Relaxed point defects in Zr2Al3C4 (P63/mmc)

Each is one defect in a periodic cell, named by the atoms that it adds and removes. Nearby atoms may have rearranged, and its site needn't be the most stable one. Unless it was free, the lattice is the bulk crystal's, which may come from another functional.

Ge in place of one C atom (Al42C55GeZr28), relaxed in r2SCAN:
126
Lattice="-1.6743 -8.6999 0 -6.6972 5.7999 0 -10.0458 11.5999 -22.2276" pbc="T T T"
Zr -15.086 6.782 -20.968
Zr -11.718 6.828 -20.984
Zr -16.687 9.634 -20.981
Zr -10.047 9.641 -20.96
Zr -11.774 12.536 -20.984
Zr -15.045 12.578 -20.964
Zr -13.392 9.666 -20.93
C -16.708 7.695 -19.423
C -13.443 7.777 -19.423
C -10.031 7.785 -19.422
C -11.736 10.572 -19.42
C -15.01 10.653 -19.421
C -13.448 13.524 -19.421
Ge -11.722 4.834 -19.285
Al -15.084 8.736 -18.651
Al -11.746 8.669 -18.651
Al -13.357 11.595 -18.652
Al -15.069 14.502 -18.66
Al -11.716 2.588 -18.595
Al -13.668 5.955 -18.596
Al -9.777 5.961 -18.595
Al -11.722 4.834 -16.798
C -11.719 2.869 -16.616
C -13.425 5.815 -16.616
C -10.021 5.819 -16.616
C -15.072 8.71 -16.636
C -11.728 8.694 -16.636
C -8.373 8.701 -16.637
C -13.387 11.599 -16.636
Al -10.032 1.93 -16.472
Al -8.361 4.834 -16.476
Al -13.402 7.745 -16.473
Al -10.05 7.75 -16.476
Al -11.728 10.623 -16.481
Al -13.407 13.524 -16.481
Al -11.722 2.94 -14.627
Al -8.371 2.904 -14.609
Al -13.363 5.779 -14.626
Al -10.081 5.783 -14.626
Al -11.722 8.7 -14.609
Al -8.37 8.7 -14.613
Al -13.392 11.601 -14.609
C -8.369 -0.967 -13.994
C -10.048 1.938 -14.001
C -8.376 4.836 -13.997
C -13.394 7.731 -13.998
C -10.049 7.732 -13.998
C -11.719 10.637 -13.994
C -11.722 4.834 -13.905
Zr -8.363 0.965 -12.395
Zr -13.392 3.868 -12.383
Zr -10.049 3.868 -12.393
Zr -6.696 3.87 -12.382
Zr -11.723 6.761 -12.388
Zr -8.375 6.763 -12.395
Zr -10.045 9.67 -12.4
C -6.701 0.002 -11.097
C -11.722 2.897 -11.107
C -8.368 2.9 -11.107
C -10.045 5.799 -11.107
C -6.7 5.802 -11.097
C -11.721 8.704 -11.105
C -8.368 8.698 -11.114
Zr -8.376 -0.962 -9.804
Zr -10.048 1.934 -9.822
Zr -6.694 1.938 -9.802
Zr -11.718 4.829 -9.807
Zr -8.382 4.834 -9.81
Zr -5.016 4.83 -9.803
Zr -10.05 7.732 -9.814
C -5.015 0.969 -8.288
C -10.052 3.866 -8.289
C -10.048 9.667 -8.296
C -6.682 -1.933 -8.2
C -8.374 0.969 -8.204
C -6.69 3.857 -8.203
C -8.385 6.765 -8.206
Al -4.988 -2.925 -7.567
Al -10.081 0.018 -7.58
Al -6.664 0.021 -7.58
Al -8.404 2.919 -7.581
Al -4.985 2.881 -7.566
Al -10.08 5.779 -7.568
Al -6.697 5.8 -7.594
Al -6.695 -1.935 -5.713
Al -8.37 0.965 -5.707
Al -6.695 3.865 -5.707
Al -8.371 6.765 -5.704
C -5.021 -2.902 -5.573
C -10.044 -0.002 -5.581
C -6.696 -0.002 -5.581
C -3.347 -0.001 -5.573
C -8.369 2.898 -5.581
C -5.021 2.899 -5.573
C -6.696 5.799 -5.589
Al -5.02 -4.835 -5.455
Al -5.023 0.964 -5.474
Al -10.043 3.865 -5.473
Al -3.308 -5.82 -3.592
Al -5.056 -2.877 -3.58
Al -6.731 -0.025 -3.591
Al -3.313 0.02 -3.581
Al -8.338 2.878 -3.594
Al -5.058 2.917 -3.581
Al -6.698 5.801 -3.603
C -5.018 -4.835 -2.948
C -6.71 -1.935 -2.853
C -3.34 -1.935 -2.94
C -8.366 0.961 -2.856
C -5.028 0.963 -2.939
C -1.659 0.968 -2.856
C -6.702 3.873 -2.857
Zr -3.349 -3.867 -1.363
Zr -5.025 -0.96 -1.354
Zr -1.667 -0.971 -1.353
Zr -3.347 1.945 -1.359
Zr -6.713 -3.865 -1.349
Zr -8.372 -0.971 -1.33
Zr -6.695 1.926 -1.349
C -5.014 -2.903 -0.053
C -1.674 -2.892 -0.051
C -3.359 -0.001 -0.054
C -5.021 2.899 -0.051
C -3.356 -5.796 -0.049
C -6.69 0.002 -0.041
C -6.697 5.794 -0.039
